Relaxed surfaces of Ca6Pb2NO (Fm-3m)

Miller indices refer to the conventional cell with roughly a = 9.8 Å. A slab's termination, or an adsorbate's site, needn't be the most stable one. Unless it was free, the lattice is the bulk crystal's, which may come from another functional.

A (100) slab (18 Ca, 3 N, 3 O and 6 Pb atoms), relaxed in r2SCAN with the first 10 atoms held:
30
Lattice="6.883 0 0 0 6.883 0 0 0 27.2108" pbc="T T F"
Ca 0 0 12.423
Pb 3.441 0 12.4
Pb 0 3.441 12.4
Ca 3.441 3.441 12.377
N 0 0 14.834
Ca 1.704 1.704 14.834
Ca 5.179 1.704 14.834
O 3.441 3.441 14.834
Ca 1.704 5.179 14.834
Ca 5.179 5.179 14.834
Ca 0 0 7.528
Ca 3.441 3.441 7.549
Pb 3.441 0 7.639
Pb 0 3.441 7.639
O 0 0 9.909
N 3.441 3.441 9.921
Ca 1.736 1.736 10.003
Ca 5.147 1.736 10.003
Ca 1.736 5.147 10.003
Ca 5.147 5.147 10.003
Ca 0 0 17.206
Ca 3.441 3.441 17.227
Pb 3.441 0 17.346
Pb 0 3.441 17.346
O 0 0 19.598
Ca 1.743 1.743 19.574
Ca 5.14 1.743 19.574
N 3.441 3.441 19.6
Ca 1.743 5.14 19.574
Ca 5.14 5.14 19.574

A (110) slab (18 Ca, 3 N, 3 O and 6 Pb atoms), relaxed in r2SCAN:
30
Lattice="6.883 0 0 0 9.734 0 0 0 25.3117" pbc="T T F"
Ca 1.692 0 7.652
Ca 5.191 0 7.652
N 3.441 0 9.005
Pb 0 2.348 9.063
Pb 0 7.386 9.063
Ca 3.441 2.683 9.151
Ca 3.441 7.051 9.151
O 3.441 4.867 9.571
Ca 1.778 0 10.936
Ca 5.105 0 10.936
Ca 1.679 4.867 10.939
Ca 5.204 4.867 10.939
O 0 0 12.656
Pb 3.441 2.391 12.656
Ca 0 2.461 12.656
N 0 4.867 12.656
Ca 0 7.273 12.656
Pb 3.441 7.343 12.656
Ca 1.778 0 14.376
Ca 5.105 0 14.376
Ca 1.679 4.867 14.373
Ca 5.204 4.867 14.373
O 3.441 4.867 15.74
Pb 0 2.348 16.248
Ca 3.441 2.683 16.16
Ca 3.441 7.051 16.16
Pb 0 7.386 16.248
N 3.441 0 16.307
Ca 1.692 0 17.66
Ca 5.191 0 17.66

A (111) slab (36 Ca, 6 N, 6 O and 12 Pb atoms), relaxed in r2SCAN:
60
Lattice="6.883 0 0 0 11.9217 0 0 0 31.8798" pbc="T T F"
O 0 11.914 8.033
Ca 1.682 0.97 8.81
Ca 5.201 0.97 8.81
Ca 0 9.968 8.797
Pb 0 4.078 8.872
Pb 3.441 9.806 8.928
Ca 3.441 3.902 9.027
Ca 1.664 6.977 9.068
Ca 5.219 6.977 9.068
N 3.441 2.006 10.226
N 0 7.918 10.275
Ca 3.441 0.012 11.647
Ca 1.712 2.939 11.696
Ca 5.171 2.939 11.696
Pb 3.441 5.953 11.693
Ca 1.692 8.974 11.732
Ca 5.191 8.974 11.732
Pb 0 0.002 11.763
Ca 0 5.966 11.787
O 0 3.969 13.13
O 3.441 9.932 13.127
Pb 3.441 1.985 14.506
Pb 0 7.948 14.535
Ca 3.441 7.922 14.539
Ca 0 1.974 14.565
Ca 1.742 4.963 14.56
Ca 5.141 4.963 14.56
Ca 1.713 10.943 14.555
Ca 5.17 10.943 14.555
N 0 0 15.94
N 3.441 5.961 15.94
Ca 1.713 0.978 17.325
Ca 5.17 0.978 17.325
Pb 0 3.973 17.344
Ca 3.441 3.999 17.341
Ca 1.742 6.959 17.32
Ca 5.141 6.959 17.32
Ca 0 9.948 17.315
Pb 3.441 9.936 17.374
O 3.441 1.989 18.753
O 0 7.952 18.75
Ca 1.692 2.947 20.148
Ca 5.191 2.947 20.148
Ca 0 5.955 20.093
Pb 0 11.92 20.117
Pb 3.441 5.968 20.187
Ca 1.712 8.983 20.183
Ca 5.171 8.983 20.183
Ca 3.441 11.91 20.233
N 0 4.003 21.605
N 3.441 9.915 21.653
Ca 1.664 4.945 22.812
Ca 5.219 4.945 22.812
Ca 3.441 8.02 22.852
Pb 3.441 2.116 22.951
Pb 0 7.844 23.008
Ca 0 1.954 23.083
Ca 1.682 10.952 23.07
Ca 5.201 10.952 23.07
O 0 0.008 23.846

A (210) slab (30 Ca, 5 N, 5 O and 10 Pb atoms), relaxed in r2SCAN with the first 20 atoms held:
50
Lattice="9.734 0 0 -4.867 10.883 0 0 0 26.9601" pbc="T T F"
Ca 0 1.099 11.822
Ca -2.457 6.53 11.842
O 0 6.53 11.842
Ca 2.457 6.53 11.842
N 4.867 6.53 11.842
Ca 4.867 1.078 11.863
Pb 2.434 3.265 12.931
Pb 7.301 3.265 12.931
Ca 0 8.727 12.941
Ca 4.867 8.686 12.92
O 0 0 14.019
Ca 2.457 0 14.019
N 4.867 0 14.019
Ca 7.277 0 14.019
Ca 0 5.431 14.04
Ca 4.867 5.452 13.998
Ca 0 2.197 15.118
Ca 4.867 2.156 15.097
Pb -2.434 7.618 15.107
Pb 2.434 7.618 15.107
Ca 0 3.564 7.646
Pb 2.411 5.341 8.712
Pb 7.323 5.341 8.712
Ca 4.867 10.865 8.79
N 0 2.119 9.406
Ca 2.69 2.093 9.561
Ca 7.044 2.093 9.561
Ca 4.867 7.442 9.715
Ca 0 7.65 9.682
O 4.867 2.276 9.989
Pb -2.461 9.765 10.682
Pb 2.461 9.765 10.682
Ca 0 4.27 10.823
Ca 4.867 4.349 10.798
Ca 2.521 4.278 16.143
Ca 7.213 4.278 16.143
O 4.867 4.505 16.07
Ca 4.867 9.754 16.15
Ca 0 9.932 16.222
N 0 4.355 16.32
Ca 0 6.624 16.982
Ca 4.867 6.626 17.213
Pb 2.365 1.137 17.426
Pb 7.369 1.137 17.426
O 0 8.526 18.085
Ca 0 3.188 18.229
N 4.867 8.721 18.305
Ca -2.279 8.822 18.284
Ca 2.279 8.822 18.284
Ca 4.867 10.69 19.3

A (331) slab (60 Ca, 10 N, 10 O and 20 Pb atoms), relaxed in r2SCAN:
100
Lattice="13.766 0 0 3.4415 15.0011 0 0 0 26.1857" pbc="T T F"
Ca 13.494 1.514 7.518
Ca 7.336 1.799 7.689
Pb 10.462 2.475 8.107
Pb 2.587 2.742 8.249
Ca 5.179 9.908 8.237
Ca 8.512 9.921 8.244
Ca 15.389 9.875 8.302
Ca 12.032 9.984 8.275
O 6.898 0.069 8.929
O 17.124 14.925 8.914
Pb 6.848 12.538 9.031
Pb 13.72 12.528 9.13
Ca 3.361 12.737 9.132
N 6.601 3.256 9.226
Ca 5.017 4.834 9.22
Ca 10.196 12.897 9.182
Ca 8.421 4.741 9.274
Ca 11.915 4.995 9.296
Ca 1.654 5.366 9.43
N 3.418 10.196 9.589
N 10.263 10.187 9.6
Ca 5.135 0.913 10.004
Pb 6.852 7.728 9.99
Pb 13.661 7.882 10.142
Ca 1.758 0.314 10.154
Ca 8.635 0.391 10.336
Ca 11.964 0.379 10.272
Ca 10.27 7.89 10.401
Ca 3.517 7.974 10.484
O 10.325 5.512 10.85
O 3.37 5.636 10.903
Pb 13.809 3.19 11.297
Ca 8.611 10.665 11.406
Ca 5.14 10.756 11.408
Ca 10.36 3.08 11.513
Ca 11.992 10.685 11.459
Ca 15.462 10.652 11.486
Ca 3.284 3.176 11.611
Pb 6.857 3.214 11.557
N 3.456 0.82 11.933
N 10.328 0.758 12.052
Ca 7.019 13.475 12.298
Ca 8.565 6.004 12.525
Pb 3.431 13.366 12.543
Ca 13.777 13.423 12.516
Ca 5.16 6.01 12.568
Ca 12.06 5.998 12.639
Pb 10.354 13.395 12.589
Ca 1.716 6.096 12.688
O 6.895 11.066 13.047
O 13.754 11.041 13.139
Ca 1.726 1.009 13.497
Ca 5.147 1.108 13.547
Ca 12.047 1.096 13.618
Pb 3.452 8.741 13.643
Pb 10.295 8.712 13.596
Ca 8.642 1.102 13.661
Ca 6.872 8.683 13.67
Ca 13.63 8.632 13.888
N 6.879 6.348 14.134
N 13.751 6.285 14.252
Pb 10.351 3.892 14.628
Ca 13.923 3.93 14.574
Ca 6.847 4.026 14.672
Ca 8.657 11.422 14.727
Ca 5.187 11.455 14.7
Ca 12.038 11.442 14.78
Ca 15.509 11.351 14.777
Pb 3.399 3.916 14.889
O 13.837 1.469 15.283
O 6.882 1.593 15.336
Ca 3.366 14.133 15.701
Ca 10.379 14.217 15.785
Ca 5.243 6.727 15.914
Ca 8.572 6.715 15.85
Ca 1.683 6.792 16.032
Pb 6.988 14.224 16.043
Ca 12.073 6.193 16.182
Pb 13.797 14.379 16.196
N 3.465 11.911 16.596
N 10.386 11.92 16.586
Ca 1.787 1.74 16.755
Ca 5.293 2.111 16.89
Ca 8.787 2.365 16.912
Ca 12.191 2.272 16.965
N 10.607 3.85 16.96
Ca 10.453 9.21 17.004
Ca 3.522 9.37 17.054
Pb 6.929 9.579 17.056
Pb 13.801 9.569 17.155
O 10.309 7.037 17.257
O 3.525 7.182 17.272
Pb 14.621 4.364 17.937
Ca 8.617 12.122 17.911
Ca 5.26 12.232 17.884
Ca 12.137 12.186 17.942
Ca 15.47 12.199 17.949
Pb 6.745 4.631 18.079
Ca 9.872 5.307 18.497
Ca 3.713 5.592 18.668

A (211) slab (36 Ca, 6 N, 6 O and 12 Pb atoms), relaxed in r2SCAN:
60
Lattice="6.883 0 0 0 16.8598 0 0 0 26.9607" pbc="T T F"
Ca 6.595 7.098 7.216
Ca 5.878 15.552 7.528
Pb 6.751 12.657 8.423
Pb 6.792 4.211 8.494
Ca 3.343 4.46 8.645
Ca 3.264 12.873 8.618
O 6.748 0.081 8.818
N 6.771 8.498 8.762
Ca 1.63 1.403 9.352
Ca 1.564 9.809 9.359
Ca 5.137 9.845 9.415
Ca 5.17 1.511 9.572
O 3.334 11.349 10.324
Pb 3.473 15.55 10.348
N 3.343 2.882 10.367
Ca 6.838 7.04 10.493
Pb 3.386 7.141 10.481
Ca 0.069 15.473 10.569
Ca 1.607 4.163 11.495
Ca 5.051 4.236 11.53
Ca 1.601 12.608 11.511
Ca 5.125 12.686 11.478
Ca 3.339 1.41 12.397
Pb 6.812 1.419 12.521
Ca 3.363 9.807 12.471
Pb 6.817 9.843 12.521
N 6.837 14.036 12.513
O 6.809 5.609 12.552
Ca 5.137 15.472 13.44
Ca 1.695 7.008 13.521
Ca 5.12 7.066 13.492
Ca 1.678 15.414 13.468
O 3.367 0.011 14.409
Pb 3.371 4.201 14.439
N 3.396 8.444 14.448
Pb 3.375 12.637 14.439
Ca 6.804 12.672 14.489
Ca 6.78 4.21 14.564
Ca 1.609 1.384 15.431
Ca 5.043 9.872 15.449
Ca 5.048 1.457 15.466
Ca 1.683 9.794 15.482
Ca 3.51 7.007 16.392
Pb 6.827 15.339 16.479
Ca 3.396 15.44 16.468
N 6.784 2.738 16.593
Pb 0.031 6.929 16.613
O 6.776 11.131 16.636
Ca 1.728 4.109 17.388
Ca 1.696 12.635 17.545
Ca 5.071 4.216 17.609
Ca 5.005 12.671 17.602
O 3.307 5.539 18.143
N 3.329 13.982 18.199
Ca 6.785 1.16 18.316
Ca 6.706 9.607 18.343
Pb 3.351 1.409 18.466
Pb 3.31 9.823 18.538
Ca 2.436 6.928 19.432
Ca 3.154 15.381 19.745
